Relaxed surfaces of NiPb (P4/nmm)

Miller indices refer to the conventional cell with roughly a = 3.5 Å, c = 20.4 Å. A slab's termination, or an adsorbate's site, needn't be the most stable one. Unless it was free, the lattice is the bulk crystal's, which may come from another functional.

A (001) slab (12 Ni and 12 Pb atoms, net moment 0.1 μB), relaxed in RPBE with the first 19 atoms held:
24
Lattice="3.5595 0 0 0 3.5595 0 0 0 53.7326" pbc="T T F"
Ni 0.89 0.89 11.101
Ni 2.67 2.67 11.124
Ni 2.67 0.89 12.857
Ni 0.89 2.67 12.857
Pb 0.89 0.89 15.015
Pb 2.67 2.67 17.777
Pb 0.89 0.89 20.283
Pb 2.67 2.67 22.979
Pb 0.89 0.89 25.485
Pb 2.67 2.67 28.248
Ni 2.67 0.89 30.405
Ni 0.89 2.67 30.405
Ni 0.89 0.89 32.139
Ni 2.67 2.67 32.161
Ni 2.67 0.89 33.895
Ni 0.89 2.67 33.895
Pb 0.89 0.89 36.052
Pb 2.67 2.67 38.815
Pb 0.89 0.89 41.32
Pb 2.67 2.67 7.229
Ni 2.67 0.89 9.366
Ni 0.89 2.67 9.366
Pb 2.67 2.67 44.107
Pb 0.89 0.89 46.494

A (001) slab with H added as an adsorbate (1 H, 24 Ni and 24 Pb atoms, net moment 0.9 μB), relaxed in RPBE with the first 42 atoms held:
49
Lattice="3.5595 3.5595 0 -3.5595 3.5595 0 0 0 53.7326" pbc="T T F"
Pb 0.89 0.89 5.989
Pb 0.89 4.449 5.989
Pb -0.89 2.67 8.376
Pb 2.67 2.67 8.376
Pb 0.89 0.89 11.162
Pb 0.89 4.449 11.162
Pb -0.89 2.67 13.668
Pb 2.67 2.67 13.668
Pb 0.89 0.89 16.43
Pb 0.89 4.449 16.43
Ni -0.89 0.89 18.588
Ni -2.67 2.67 18.588
Ni 0.89 2.67 18.588
Ni -0.89 4.449 18.588
Ni 0.89 0.89 20.344
Ni -0.89 2.67 20.321
Ni 2.67 2.67 20.321
Ni 0.89 4.449 20.344
Ni -0.89 0.89 22.077
Ni -2.67 2.67 22.077
Ni 0.89 2.67 22.077
Ni -0.89 4.449 22.077
Pb -0.89 2.67 24.235
Pb 2.67 2.67 24.235
Pb 0.89 0.89 26.998
Pb 0.89 4.449 26.998
Pb -0.89 2.67 29.503
Pb 2.67 2.67 29.503
Pb 0.89 0.89 32.2
Pb 0.89 4.449 32.2
Pb -0.89 2.67 34.705
Pb 2.67 2.67 34.705
Pb 0.89 0.89 37.468
Pb 0.89 4.449 37.468
Ni -0.89 0.89 39.626
Ni -2.67 2.67 39.626
Ni 0.89 2.67 39.626
Ni -0.89 4.449 39.626
Ni 0.89 0.89 41.381
Ni -0.89 2.67 41.359
Ni 2.67 2.67 41.359
Ni 0.89 4.449 41.381
Ni 0.89 2.685 43.161
Ni -0.875 4.449 43.161
Ni 2.655 4.449 43.161
Ni 0.89 6.214 43.161
H 0.89 0.89 43.355
Pb -0.89 2.67 45.306
Pb 2.67 2.67 45.306
